Relaxed point defects in Ti2ON2 (P1)

Each is one defect in a periodic cell, named by the atoms that it adds and removes. Nearby atoms may have rearranged, and its site needn't be the most stable one. Unless it was free, the lattice is the bulk crystal's, which may come from another functional.

Ti in place of one O atom (N32O15Ti33, charge +4, atomic moments summing to 1.8 μB), loosely relaxed in r2SCAN:
80
Lattice="-5.418 3.8463 -6.6824 5.4135 -3.8564 -6.685 -5.44 -7.7077 -0.0018" pbc="T T T"
O -3.186 -4.779 -12.264
O -0.412 -1.518 -12.153
Ti -5.165 -4.983 -11.915
N -4.581 -6.942 -11.748
Ti 0.223 -0.501 -10.555
N -1.893 -6.236 -10.504
O -2.881 -2.415 -10.496
N -1.739 0.027 -10.402
Ti -2.653 -4.418 -10.299
N -4.684 -4.266 -10.166
O -0.751 -3.89 -10.188
N 1.204 -2.161 -10.095
Ti -2.731 -1.092 -9.085
O -1.968 -8.933 -8.895
N -4.552 -7.164 -8.919
N -6.917 -4.944 -8.763
Ti -2.488 -6.922 -8.705
N 1.238 -4.837 -8.705
Ti -7.758 -3.193 -8.692
O -4.617 -1.418 -8.744
Ti 0.351 -3.185 -8.63
Ti -5.121 0.821 -8.599
Ti -1.101 0.761 -8.558
N -2.835 -5.007 -8.408
N -0.451 -6.878 -8.317
Ti -4.812 -4.983 -8.341
N -3.139 0.782 -8.336
O -1.21 -1.332 -8.072
O -0.192 -9.632 -7.18
O -0.716 -4.086 -7.153
O -8.878 -3.988 -7.183
N -6.943 -2.289 -7.081
N 1.212 -2.236 -7.088
Ti -2.256 -9.532 -6.961
Ti -4.749 -8.049 -7.029
Ti 0.515 -5.714 -6.991
N 3.424 -3.797 -6.86
Ti -5.162 -1.836 -6.89
N -2.948 -7.589 -6.797
N 2.418 -6.275 -6.785
N -5.796 -6.211 -6.792
Ti -7.795 -5.576 -6.802
N -4.492 -3.738 -6.808
N -5.76 0.088 -6.802
Ti -2.628 -4.209 -6.563
N -0.305 -6.969 -5.638
Ti 0.019 -2.944 -5.571
N -3.014 0.757 -5.602
Ti -8.076 -2.895 -5.544
O -0.427 -0.882 -5.479
Ti 2.905 -4.979 -5.388
O -3.189 -5.461 -5.312
Ti -5.286 -5.003 -5.338
N 0.978 -4.655 -5.222
N -7.206 -4.639 -5.157
N -1.741 -9.131 -5.065
Ti -2.156 -7.19 -5.052
N -1.958 -3.067 -5.129
N -4.41 -1.391 -5.078
Ti -2.441 -1.087 -5.103
Ti -4.917 0.525 -5.076
Ti 0.374 -6.153 -3.968
Ti -2.321 1.58 -3.885
N -4.58 -3.793 -3.789
N 0.73 -2.403 -3.792
O -5.625 -6.228 -3.739
Ti -2.653 -4.31 -3.587
O -3.483 -7.755 -3.535
Ti 2.623 -1.968 -3.498
Ti 0.026 -0.521 -3.538
N -1.459 -6.004 -3.44
Ti -5.348 -2.055 -3.352
N -1.998 -0.396 -3.44
Ti -5.343 -4.776 -2.252
N -1.734 -3.218 -2.311
O -3.467 -5.198 -1.908
Ti -2.227 -1.337 -1.661
N -0.147 -1.127 -1.672
Ti -2.203 -4.138 -0.61
Ti -0.017 -0.005 -0.072

Ti in place of one O atom (N32O15Ti33, charge +6), loosely relaxed in r2SCAN:
80
Lattice="-5.418 3.8463 -6.6824 5.4135 -3.8564 -6.685 -5.44 -7.7077 -0.0018" pbc="T T T"
O -3.138 -4.816 -12.313
O -0.389 -1.567 -12.074
N -4.624 -6.946 -11.687
N -1.783 -6.106 -10.486
Ti -5.761 -6.105 -10.367
O -2.692 -2.516 -10.411
N -1.761 0.09 -10.381
N -4.724 -4.372 -10.268
Ti -2.835 -4.406 -10.26
Ti 0.144 -0.884 -10.276
N 1.207 -2.45 -10.157
N -4.578 -7.139 -9.04
O -1.992 -8.974 -8.943
O -4.591 -1.312 -8.918
Ti -2.625 -0.96 -8.867
N -6.816 -4.982 -8.777
Ti -2.372 -6.887 -8.689
N 1.178 -4.904 -8.742
Ti -7.754 -3.155 -8.628
O -0.712 -1.514 -8.587
Ti -5.207 0.78 -8.633
N -2.882 -4.984 -8.363
Ti 0.455 -3.121 -8.426
N -0.439 -6.982 -8.29
N -3.169 0.802 -8.304
Ti -4.888 -5.069 -8.141
Ti -7.563 -0.348 -7.299
O -0.181 -9.693 -7.236
Ti -4.857 -8.002 -7.245
O -8.811 -4.085 -7.154
O -0.71 -4.04 -7.147
N -6.866 -2.324 -7.094
O -2.857 -1.947 -7.132
Ti -7.587 -5.702 -6.991
Ti 0.533 -5.702 -7.014
N 1.302 -2.298 -7.013
Ti -2.265 -9.534 -6.946
Ti -4.976 -1.824 -6.929
N -5.715 0.039 -6.855
N -3.004 -7.647 -6.827
N 2.405 -6.316 -6.793
N 3.472 -3.855 -6.829
N -5.648 -6.276 -6.741
Ti -2.661 -3.916 -6.651
N -4.651 -3.805 -6.733
Ti -5.412 3.731 -6.705
Ti 0.382 -8.634 -5.73
N -0.34 -6.907 -5.661
N -2.896 0.705 -5.691
O -0.449 -0.976 -5.589
Ti -8.003 -2.997 -5.542
Ti 0.038 -2.989 -5.501
O -3.124 -5.41 -5.381
Ti 2.919 -5.06 -5.388
Ti -5.215 -5.038 -5.297
Ti -4.702 0.563 -5.264
N -7.151 -4.698 -5.192
N 1.018 -4.713 -5.205
Ti -2.432 -1.227 -5.215
Ti -2.206 -7.179 -5.063
N -1.616 -9.127 -5.043
N -1.87 -3.153 -4.984
N -4.459 -1.338 -5.011
Ti 0.396 -6.145 -3.937
Ti -2.242 1.471 -3.908
N -4.527 -3.876 -3.766
N 0.731 -2.439 -3.787
O -5.6 -6.295 -3.721
Ti -2.589 -4.402 -3.633
Ti 0.013 -0.566 -3.577
O -3.45 -7.827 -3.533
N -1.967 -0.453 -3.484
N -1.439 -6.061 -3.437
Ti -5.245 -2.191 -3.359
Ti 2.548 -2.069 -3.332
Ti -5.339 -4.884 -2.297
N -1.753 -3.253 -2.295
O -3.457 -5.292 -1.896
Ti -2.242 -1.351 -1.694
N -0.143 -1.151 -1.684

Ti in place of one O atom (N32O15Ti33, charge +3, atomic moments summing to 0.9 μB), relaxed in r2SCAN:
80
Lattice="-5.418 3.8463 -6.6824 5.4135 -3.8564 -6.685 -5.44 -7.7077 -0.0018" pbc="T T T"
O -3.188 -4.781 -12.272
O -0.409 -1.522 -12.148
Ti -5.16 -4.981 -11.912
N -4.584 -6.942 -11.74
N -1.893 -6.23 -10.504
O -2.883 -2.415 -10.496
Ti 0.217 -0.502 -10.544
N -1.753 0.034 -10.417
Ti -2.656 -4.412 -10.289
N -4.682 -4.277 -10.171
O -0.745 -3.886 -10.199
N 1.211 -2.158 -10.088
Ti -2.726 -1.074 -9.08
O -1.963 -8.933 -8.894
N -4.526 -7.135 -8.919
N -6.922 -4.942 -8.767
Ti -2.51 -6.909 -8.705
N 1.235 -4.827 -8.7
Ti -7.758 -3.203 -8.688
O -4.619 -1.428 -8.742
Ti 0.344 -3.163 -8.626
Ti -1.103 0.742 -8.584
Ti -5.113 0.816 -8.594
N -2.819 -4.988 -8.406
N -0.437 -6.876 -8.314
Ti -4.828 -5.032 -8.345
N -3.141 0.782 -8.326
O -1.143 -1.356 -8.133
O -0.187 -9.635 -7.18
O -8.883 -3.983 -7.179
O -0.717 -4.08 -7.145
N -6.943 -2.292 -7.08
N 1.22 -2.236 -7.08
Ti -2.254 -9.529 -6.96
Ti -4.754 -8.047 -7.037
Ti 0.519 -5.707 -6.994
N 3.426 -3.795 -6.855
Ti -5.162 -1.845 -6.892
N -2.948 -7.588 -6.799
N 2.418 -6.275 -6.783
N -5.802 -6.224 -6.794
Ti -7.793 -5.594 -6.826
N -4.499 -3.747 -6.808
N -5.758 0.086 -6.801
Ti -2.639 -4.211 -6.564
N -0.304 -6.967 -5.639
Ti 0.014 -2.943 -5.567
N -3.014 0.752 -5.598
Ti -8.077 -2.904 -5.544
O -0.437 -0.885 -5.488
Ti -5.294 -5.01 -5.355
Ti 2.903 -4.966 -5.367
O -3.194 -5.465 -5.31
N 0.974 -4.652 -5.215
N -7.208 -4.639 -5.161
N -1.745 -9.127 -5.065
Ti -2.15 -7.187 -5.054
N -1.962 -3.068 -5.126
N -4.411 -1.396 -5.077
Ti -2.446 -1.088 -5.094
Ti -4.917 0.525 -5.076
Ti 0.376 -6.158 -3.965
Ti -2.318 1.586 -3.89
N -4.58 -3.793 -3.788
N 0.726 -2.398 -3.789
O -5.629 -6.231 -3.741
Ti -2.657 -4.312 -3.586
O -3.489 -7.749 -3.535
Ti 2.623 -1.958 -3.495
Ti 0.021 -0.523 -3.531
N -1.458 -6.004 -3.442
N -1.999 -0.397 -3.433
Ti -5.349 -2.054 -3.345
Ti -5.345 -4.768 -2.253
N -1.737 -3.219 -2.31
O -3.466 -5.194 -1.906
Ti -2.23 -1.335 -1.651
N -0.15 -1.126 -1.668
Ti -2.204 -4.136 -0.61
Ti -0.015 -0.003 -0.067

Ti in place of one O atom (N32O15Ti33, charge +5, atomic moments summing to 0.9 μB), loosely relaxed in r2SCAN:
80
Lattice="-5.418 3.8463 -6.6824 5.4135 -3.8564 -6.685 -5.44 -7.7077 -0.0018" pbc="T T T"
O -3.186 -4.775 -12.257
O -0.417 -1.515 -12.158
Ti -5.175 -4.982 -11.919
N -4.574 -6.942 -11.762
Ti 0.241 -0.511 -10.576
N -1.897 -6.244 -10.505
O -2.878 -2.418 -10.494
N -1.715 0.023 -10.388
Ti -2.653 -4.421 -10.301
N -4.689 -4.257 -10.161
O -0.756 -3.898 -10.182
N 1.203 -2.169 -10.097
Ti -2.717 -1.101 -9.077
O -1.972 -8.931 -8.899
N -4.591 -7.177 -8.934
N -6.914 -4.951 -8.763
Ti -2.471 -6.928 -8.703
N 1.237 -4.846 -8.709
Ti -7.754 -3.177 -8.699
O -4.607 -1.413 -8.744
Ti -6.531 -6.913 -8.564
Ti 0.354 -3.198 -8.631
Ti -5.126 0.819 -8.597
N -2.85 -5.02 -8.407
N -0.464 -6.879 -8.318
Ti -4.806 -4.942 -8.339
N -3.107 0.777 -8.329
O -1.23 -1.307 -8.03
O -0.197 -9.628 -7.182
O -0.717 -4.09 -7.155
O -8.874 -3.992 -7.188
N -6.939 -2.286 -7.086
N 1.207 -2.244 -7.088
Ti -2.264 -9.535 -6.965
Ti -4.77 -8.072 -7.03
Ti 0.513 -5.718 -6.989
N 3.421 -3.799 -6.864
Ti -5.157 -1.829 -6.892
N -2.975 -7.592 -6.802
N 2.418 -6.277 -6.787
N -5.82 -6.206 -6.798
Ti -7.815 -5.55 -6.758
N -4.488 -3.73 -6.801
N -5.758 0.092 -6.802
Ti -2.623 -4.208 -6.562
N -0.308 -6.969 -5.638
Ti 0.023 -2.954 -5.567
N -3.021 0.767 -5.601
Ti -8.076 -2.873 -5.548
O -0.418 -0.887 -5.467
Ti 2.908 -4.99 -5.393
O -3.194 -5.462 -5.317
Ti -5.274 -4.996 -5.325
N 0.981 -4.659 -5.223
N -7.199 -4.643 -5.158
N -1.744 -9.131 -5.073
Ti -2.163 -7.188 -5.058
N -1.956 -3.068 -5.126
N -4.408 -1.388 -5.078
Ti -2.439 -1.091 -5.11
Ti -4.923 0.522 -5.074
Ti 0.378 -6.148 -3.969
Ti -2.318 1.569 -3.874
N -4.583 -3.795 -3.792
N 0.749 -2.415 -3.786
O -5.621 -6.23 -3.731
Ti -2.65 -4.308 -3.59
O -3.477 -7.756 -3.542
Ti 2.626 -1.961 -3.507
Ti 0.031 -0.52 -3.538
N -1.461 -6.002 -3.443
Ti -5.349 -2.055 -3.356
N -1.998 -0.399 -3.445
Ti -5.343 -4.782 -2.251
N -1.723 -3.222 -2.312
O -3.466 -5.2 -1.91
Ti -2.229 -1.337 -1.665
N -0.143 -1.13 -1.673
Ti -2.2 -4.138 -0.609
Ti -0.025 0 -0.081

Ti in place of one N atom (N31O16Ti33, charge +1), loosely relaxed in r2SCAN:
80
Lattice="-5.418 3.8463 -6.6824 5.4135 -3.8564 -6.685 -5.44 -7.7077 -0.0018" pbc="T T T"
O -3.194 -4.795 -12.258
O -0.452 -1.538 -12.044
N -4.526 -7.079 -11.67
Ti -5.073 -5.22 -11.726
N -1.862 -6.177 -10.511
N -1.867 0.101 -10.511
O -2.847 -2.343 -10.408
Ti -2.648 -4.336 -10.269
Ti 0.071 -0.501 -10.329
N -4.684 -4.159 -10.182
O -0.723 -3.845 -10.229
Ti -8.045 -5.855 -10.067
N 1.294 -2.108 -10.109
N -4.474 -7.04 -8.999
O -4.642 -1.193 -8.927
Ti -2.611 -0.882 -8.947
O -1.864 -8.889 -8.765
Ti -2.558 -6.823 -8.768
N 1.282 -4.755 -8.75
N -6.871 -4.812 -8.732
Ti 0.353 -3.049 -8.666
Ti -7.728 -3.096 -8.588
O -0.768 -1.3 -8.59
Ti -4.947 -5.112 -8.368
N -2.867 -4.917 -8.408
N -0.342 -6.786 -8.317
N -3.109 0.869 -8.318
Ti -4.834 -7.948 -7.255
Ti -7.56 -0.274 -7.267
O -8.828 -3.995 -7.178
O -0.743 -3.974 -7.197
O -2.877 -1.894 -7.176
O -0.109 -9.624 -7.092
Ti 0.595 -5.534 -7.08
N -6.865 -2.228 -7.08
N 1.16 -2.233 -7.082
Ti -7.595 -5.67 -6.992
Ti -2.402 -9.725 -6.906
N -4.683 -3.763 -6.874
Ti -4.946 -1.752 -6.923
Ti -0.989 -7.793 -6.821
N -2.991 -7.502 -6.828
N 2.42 -6.281 -6.796
N -5.703 -6.234 -6.792
N 3.47 -3.875 -6.833
N -5.687 0.123 -6.811
Ti -10.813 -3.881 -6.692
Ti -2.696 -3.842 -6.72
Ti -8.007 -2.927 -5.555
O -0.449 -0.896 -5.569
N -2.979 0.791 -5.627
Ti 0.043 -2.928 -5.544
O -3.175 -5.301 -5.413
Ti -5.224 -4.913 -5.402
Ti 2.904 -5.031 -5.339
N 0.921 -4.728 -5.25
N -7.142 -4.646 -5.229
Ti -2.441 -1.109 -5.23
N -1.698 -8.942 -5.102
N -4.41 -1.361 -5.062
Ti -4.869 0.583 -5.078
N -1.872 -3.073 -5.026
Ti -2.464 -7.036 -4.885
Ti 0.415 -6.089 -3.887
Ti -2.276 1.57 -3.947
O -5.59 -6.218 -3.751
N -4.54 -3.749 -3.819
N 0.834 -2.371 -3.823
Ti -2.599 -4.265 -3.657
Ti 0.027 -0.544 -3.59
N -1.476 -5.983 -3.511
N -1.959 -0.392 -3.485
O -3.51 -7.735 -3.411
Ti -5.317 -1.982 -3.342
Ti -5.253 -4.825 -2.379
N -1.701 -3.205 -2.295
Ti 0.292 -2.98 -1.973
O -3.438 -5.173 -1.902
Ti -2.185 -1.316 -1.686
N -0.122 -1.095 -1.691

Ti in place of one N atom (N31O16Ti33, charge +3), loosely relaxed in r2SCAN:
80
Lattice="-5.418 3.8463 -6.6824 5.4135 -3.8564 -6.685 -5.44 -7.7077 -0.0018" pbc="T T T"
O -2.968 -4.719 -12.221
Ti -4.865 -4.672 -12.07
O -0.442 -1.591 -11.969
N -4.661 -6.882 -11.761
N -1.92 -6.203 -10.46
N -1.847 0.226 -10.52
O -2.844 -2.291 -10.385
Ti -2.635 -4.334 -10.193
N -4.645 -4.164 -10.194
O -0.729 -3.872 -10.192
Ti 0.202 -0.489 -10.209
N 1.3 -2.141 -10.098
Ti -8.174 -5.768 -9.885
O -1.931 -8.807 -9.073
N -4.432 -7.024 -8.973
O -4.651 -1.177 -8.906
Ti -2.618 -0.866 -8.931
Ti -2.441 -6.782 -8.655
N -6.897 -4.778 -8.691
N 1.239 -4.805 -8.714
Ti 0.344 -3.106 -8.647
Ti -7.753 -3.02 -8.628
O -0.751 -1.271 -8.608
Ti -4.952 -5.098 -8.385
N -2.861 -4.911 -8.358
N -0.442 -6.808 -8.296
N -3.155 0.87 -8.295
Ti -2.455 -9.455 -7.333
Ti -7.524 -0.27 -7.268
Ti -4.905 -7.954 -7.248
O -0.745 -3.997 -7.16
O -2.872 -1.879 -7.19
O -8.831 -4.021 -7.141
N 1.168 -2.256 -7.092
N -6.87 -2.227 -7.094
Ti -7.545 -5.686 -6.967
Ti 0.47 -5.626 -7
O -0.472 -9.262 -6.948
Ti -4.965 -1.772 -6.938
N -3.014 -7.658 -6.798
N 2.373 -6.261 -6.804
N -5.686 -6.237 -6.782
N -4.681 -3.766 -6.847
N 3.565 -3.785 -6.817
N -5.677 0.154 -6.822
Ti -2.717 -3.818 -6.699
Ti -5.18 3.275 -6.732
N -3.014 0.787 -5.658
N -0.414 -6.856 -5.598
Ti 0.052 -2.907 -5.55
O -0.472 -0.896 -5.592
Ti -8.057 -2.898 -5.531
Ti -1.149 -10.41 -5.354
O -3.16 -5.333 -5.399
Ti 2.819 -5.091 -5.347
Ti -5.227 -4.929 -5.348
N -7.136 -4.631 -5.259
N 0.973 -4.639 -5.233
Ti -2.469 -1.127 -5.232
Ti -2.271 -7.018 -5.083
N -4.437 -1.394 -5.054
N -1.911 -3.072 -5.009
Ti -4.865 0.522 -5.046
Ti -2.26 1.565 -3.994
Ti 0.354 -6.081 -3.91
N -4.597 -3.77 -3.757
N 0.779 -2.351 -3.811
O -5.586 -6.221 -3.73
Ti 0.019 -0.492 -3.65
O -3.419 -7.756 -3.601
Ti -2.654 -4.254 -3.648
N -1.978 -0.388 -3.502
N -1.506 -5.913 -3.413
Ti -5.357 -2.008 -3.336
N -1.754 -3.187 -2.291
Ti -5.352 -4.733 -2.21
Ti 0.236 -3.076 -2.053
O -3.538 -5.198 -1.787
N -0.151 -1.104 -1.765
Ti -2.249 -1.289 -1.694

Ti in place of one N atom (N31O16Ti33, charge +5), loosely relaxed in r2SCAN:
80
Lattice="-5.418 3.8463 -6.6824 5.4135 -3.8564 -6.685 -5.44 -7.7077 -0.0018" pbc="T T T"
Ti -5.436 -7.7 -13.316
O -3.108 -4.744 -12.259
Ti -4.921 -4.939 -11.966
O -0.399 -1.44 -12.005
N -4.506 -6.917 -11.668
N -1.816 0.38 -10.663
N -1.879 -6.179 -10.438
O -2.837 -2.312 -10.364
Ti 0.171 -0.351 -10.298
Ti -2.65 -4.369 -10.177
N -4.66 -4.289 -10.184
O -0.722 -3.837 -10.207
N 1.388 -2.133 -9.941
Ti -2.636 1.832 -9.779
O -1.782 -8.707 -9.23
N -4.366 -7.073 -8.888
O -4.637 -1.21 -8.871
Ti -2.641 -0.935 -8.89
N 1.246 -4.758 -8.658
Ti -2.352 -6.833 -8.63
N -6.858 -4.785 -8.638
Ti 0.189 -3.095 -8.643
Ti -7.726 -3.044 -8.58
O -0.761 -1.261 -8.611
N -0.383 -6.819 -8.266
Ti -4.902 -5.154 -8.342
N -2.831 -4.924 -8.346
N -3.108 0.822 -8.262
Ti 2.831 -2.343 -8.157
Ti -7.52 -0.269 -7.253
Ti -4.831 -8.002 -7.21
O -8.883 -3.914 -7.168
O -2.85 -1.84 -7.152
O -0.763 -4.026 -7.1
N -6.844 -2.215 -7.09
Ti -7.541 -5.652 -6.955
Ti 0.511 -5.656 -6.95
N 1.181 -2.337 -6.997
N -4.662 -3.757 -6.854
N 3.362 -3.839 -6.882
Ti -4.949 -1.744 -6.927
O -0.622 -9.623 -6.807
N -5.663 -6.275 -6.752
N 2.41 -6.291 -6.771
N -5.677 0.16 -6.79
N -2.901 -7.949 -6.681
Ti -2.719 -3.775 -6.714
Ti 2.794 -2.104 -5.819
N -3.011 0.81 -5.653
N -0.36 -7.001 -5.574
O -3.125 -5.3 -5.453
Ti -0.038 -2.967 -5.468
Ti -7.992 -2.923 -5.548
O -0.485 -0.92 -5.54
Ti -5.182 -4.946 -5.374
Ti 2.904 -5.079 -5.335
N -7.082 -4.599 -5.31
N 0.983 -4.683 -5.195
Ti -2.458 -1.085 -5.159
Ti -2.231 -6.864 -5.088
Ti -4.871 0.602 -5.074
N -1.951 -3.041 -4.971
N -4.419 -1.335 -5.024
Ti -7.667 -6.096 -4.084
Ti 0.391 -6.133 -3.906
O -3.231 -7.865 -3.78
O -5.443 -6.235 -3.78
N -4.555 -3.734 -3.776
N 0.887 -2.342 -3.841
Ti -2.611 -4.251 -3.61
Ti 0.07 -0.47 -3.585
N -1.478 -5.898 -3.433
N -1.949 -0.268 -3.397
Ti -5.314 -1.946 -3.334
Ti -5.256 -4.667 -2.292
N -1.692 -3.218 -2.271
Ti 0.272 -2.965 -1.965
O -3.507 -5.194 -1.794
Ti -2.235 -1.37 -1.672
N -0.098 -1.066 -1.689

Ti in place of one N atom (N31O16Ti33, charge +7), loosely relaxed in r2SCAN:
80
Lattice="-5.418 3.8463 -6.6824 5.4135 -3.8564 -6.685 -5.44 -7.7077 -0.0018" pbc="T T T"
O -3.116 -4.797 -12.27
O -0.38 -1.574 -12.071
Ti -5.101 -5.063 -11.907
Ti -2.475 -1.129 -11.931
N -4.536 -7.002 -11.684
N -1.93 -6.255 -10.465
N -1.724 0.055 -10.471
Ti 0.202 -0.485 -10.335
Ti -2.66 -4.391 -10.226
N -4.651 -4.319 -10.176
O -0.721 -3.899 -10.17
O -2.983 -2.318 -10.228
N 1.31 -2.189 -10.119
Ti -0.121 -5.883 -9.964
Ti -2.593 1.804 -10.049
N -4.397 -7.098 -8.954
Ti -2.393 -0.937 -8.983
O -1.902 -8.947 -8.895
N -6.868 -4.906 -8.721
N 1.366 -4.926 -8.731
Ti -2.441 -6.906 -8.628
Ti 0.454 -3.149 -8.612
Ti -7.723 -3.221 -8.52
O -0.672 -1.384 -8.487
Ti -4.897 -5.202 -8.363
N -2.822 -4.978 -8.363
N -3.145 0.735 -8.354
N -0.425 -6.879 -8.28
Ti -4.784 -8.024 -7.275
O -3.058 -1.887 -7.287
O -0.099 -9.652 -7.17
O -8.812 -4.054 -7.163
Ti -7.51 -0.339 -7.249
O -0.643 -4.055 -7.148
N 1.32 -2.287 -7.079
Ti -7.58 -5.714 -7.021
Ti 0.575 -5.704 -6.967
N -6.854 -2.322 -7.038
Ti -2.219 -9.521 -6.938
N -5.609 -0.027 -6.926
N -2.946 -7.619 -6.786
N -5.703 -6.321 -6.776
N -4.627 -3.88 -6.803
N 2.538 -6.258 -6.706
Ti -2.688 -3.963 -6.684
N 3.526 -3.777 -6.699
Ti -4.986 -1.897 -6.66
Ti -10.748 -3.867 -6.643
Ti -2.24 -0.906 -5.8
N -3.007 0.808 -5.655
N -0.234 -7 -5.648
Ti 0.135 -2.964 -5.563
O -0.341 -0.913 -5.616
Ti -8.019 -2.967 -5.53
Ti -5.213 -5.077 -5.369
O -3.01 -5.374 -5.32
N -7.094 -4.693 -5.238
N 0.999 -4.686 -5.188
N -1.672 -9.144 -5.063
Ti -2.163 -7.272 -5.105
N -1.905 -2.956 -5.071
Ti -4.858 0.621 -5.035
N -4.332 -1.381 -4.937
Ti 0.448 -6.27 -4.062
Ti -2.231 1.576 -3.924
N 0.829 -2.343 -3.785
O -5.533 -6.198 -3.695
N -4.392 -3.706 -3.666
Ti -2.925 -2.085 -3.668
O -3.361 -7.727 -3.552
Ti -2.628 -4.614 -3.553
Ti 0.119 -0.499 -3.613
N -1.908 -0.45 -3.597
O -1.272 -6.058 -3.329
N -1.804 -3.214 -2.359
Ti -5.308 -4.805 -2.194
Ti 0.278 -2.857 -1.96
O -3.375 -5.318 -1.914
N -0.121 -1.052 -1.679
Ti -2.151 -1.184 -1.397

Ti in place of one N atom (N31O16Ti33, charge +2, atomic moments summing to 0.9 μB), loosely relaxed in r2SCAN:
80
Lattice="-5.418 3.8463 -6.6824 5.4135 -3.8564 -6.685 -5.44 -7.7077 -0.0018" pbc="T T T"
O -3.185 -4.799 -12.247
O -0.442 -1.526 -12.052
N -4.516 -7.08 -11.667
Ti -5.064 -5.24 -11.714
N -1.855 -6.184 -10.507
N -1.862 0.105 -10.512
O -2.84 -2.336 -10.409
Ti -2.647 -4.321 -10.283
Ti 0.072 -0.505 -10.326
N -4.677 -4.148 -10.186
O -0.721 -3.842 -10.223
Ti -8.042 -5.855 -10.065
N 1.289 -2.11 -10.105
N -4.477 -7.031 -8.997
O -4.641 -1.191 -8.929
Ti -2.608 -0.878 -8.942
O -1.866 -8.915 -8.765
Ti -2.567 -6.8 -8.785
N -6.873 -4.813 -8.736
N 1.274 -4.764 -8.743
Ti 0.343 -3.06 -8.673
Ti -7.727 -3.093 -8.589
O -0.759 -1.288 -8.584
Ti -4.952 -5.102 -8.364
N -2.868 -4.913 -8.421
N -0.371 -6.792 -8.293
N -3.106 0.87 -8.32
Ti -4.85 -7.942 -7.267
Ti -7.558 -0.273 -7.266
O -8.827 -3.992 -7.181
O -0.742 -3.975 -7.193
O -2.877 -1.893 -7.176
O -0.077 -9.615 -7.083
Ti 0.594 -5.534 -7.071
N -6.863 -2.228 -7.085
N 1.151 -2.228 -7.074
Ti -7.597 -5.671 -6.993
Ti -2.435 -9.735 -6.939
N -4.683 -3.762 -6.873
Ti -4.944 -1.754 -6.921
Ti -0.992 -7.824 -6.816
N -2.982 -7.5 -6.841
N 2.419 -6.275 -6.795
N -5.702 -6.234 -6.79
N 3.483 -3.863 -6.838
N -5.687 0.122 -6.809
Ti -2.694 -3.84 -6.721
Ti -5.368 3.806 -6.685
Ti -7.998 -2.933 -5.563
O -0.448 -0.894 -5.568
N -2.98 0.79 -5.628
Ti 0.036 -2.927 -5.532
O -3.183 -5.297 -5.412
Ti -5.228 -4.91 -5.4
Ti 2.901 -5.026 -5.337
N 0.924 -4.728 -5.248
N -7.143 -4.648 -5.229
Ti -2.442 -1.107 -5.232
N -1.681 -8.928 -5.106
N -4.413 -1.363 -5.056
Ti -4.867 0.58 -5.081
N -1.876 -3.072 -5.025
Ti -2.481 -7.023 -4.884
Ti 0.42 -6.079 -3.872
Ti -2.278 1.567 -3.947
O -5.59 -6.221 -3.753
N -4.549 -3.751 -3.805
N 0.837 -2.372 -3.821
Ti -2.602 -4.261 -3.656
Ti 0.025 -0.547 -3.588
N -1.477 -5.987 -3.524
N -1.962 -0.396 -3.483
O -3.511 -7.736 -3.424
Ti -5.322 -1.982 -3.345
Ti -5.249 -4.851 -2.38
N -1.7 -3.205 -2.293
Ti 0.293 -2.981 -1.97
O -3.433 -5.175 -1.906
Ti -2.184 -1.321 -1.694
N -0.121 -1.097 -1.688

Ti in place of one N atom (N31O16Ti33, charge +4, atomic moments summing to 0.8 μB), loosely relaxed in r2SCAN:
80
Lattice="-5.418 3.8463 -6.6824 5.4135 -3.8564 -6.685 -5.44 -7.7077 -0.0018" pbc="T T T"
O -2.99 -4.719 -12.221
O -0.445 -1.599 -11.958
N -4.662 -6.905 -11.764
N -1.918 -6.201 -10.463
N -1.845 0.234 -10.52
O -2.849 -2.287 -10.381
Ti -2.637 -4.334 -10.201
N -4.65 -4.16 -10.196
O -0.729 -3.872 -10.193
Ti 0.22 -0.511 -10.195
N 1.306 -2.143 -10.091
Ti -2.738 1.932 -9.884
O -1.934 -8.811 -9.068
N -4.426 -7.032 -8.972
O -4.653 -1.177 -8.901
Ti -2.62 -0.87 -8.929
Ti -2.432 -6.777 -8.656
N -6.895 -4.781 -8.698
N 1.24 -4.803 -8.717
Ti 0.34 -3.113 -8.646
Ti -7.756 -3.026 -8.634
O -0.752 -1.265 -8.612
Ti -4.949 -5.097 -8.384
N -2.861 -4.91 -8.363
N -0.437 -6.809 -8.299
N -3.159 0.869 -8.294
Ti -2.462 -9.444 -7.345
Ti -7.526 -0.267 -7.265
Ti -4.907 -7.946 -7.242
O -0.742 -3.992 -7.162
O -2.868 -1.877 -7.191
O -8.828 -4.031 -7.141
N 1.174 -2.253 -7.098
N -6.879 -2.223 -7.088
Ti -7.548 -5.691 -6.972
Ti 0.469 -5.622 -7.006
O -0.49 -9.259 -6.934
N -4.682 -3.764 -6.853
Ti -4.966 -1.773 -6.936
N -3.009 -7.661 -6.793
N 2.373 -6.256 -6.8
N -5.684 -6.234 -6.783
N 3.569 -3.782 -6.798
N -5.682 0.156 -6.82
Ti -2.716 -3.813 -6.706
Ti -5.17 3.249 -6.724
N -3.015 0.789 -5.657
N -0.414 -6.843 -5.597
O -0.471 -0.896 -5.592
Ti -8.037 -2.913 -5.541
Ti 0.054 -2.909 -5.549
Ti -1.123 -10.424 -5.355
Ti 0.542 -8.494 -5.387
O -3.164 -5.332 -5.402
Ti -5.225 -4.927 -5.351
Ti 2.815 -5.096 -5.342
N -7.137 -4.626 -5.258
N 0.97 -4.638 -5.228
Ti -2.467 -1.128 -5.237
Ti -2.276 -7.002 -5.077
N -4.435 -1.396 -5.058
N -1.908 -3.072 -5.012
Ti -4.87 0.516 -5.045
Ti -2.257 1.559 -3.994
Ti 0.35 -6.073 -3.9
N -4.596 -3.77 -3.761
N 0.78 -2.345 -3.808
O -5.587 -6.218 -3.732
Ti -2.653 -4.246 -3.652
O -3.414 -7.754 -3.608
Ti 0.019 -0.487 -3.648
N -1.978 -0.388 -3.501
N -1.509 -5.907 -3.411
Ti -5.356 -2.004 -3.341
N -1.76 -3.184 -2.288
Ti -5.341 -4.732 -2.224
Ti 0.235 -3.076 -2.052
O -3.547 -5.204 -1.786
N -0.159 -1.104 -1.762
Ti -2.248 -1.293 -1.704
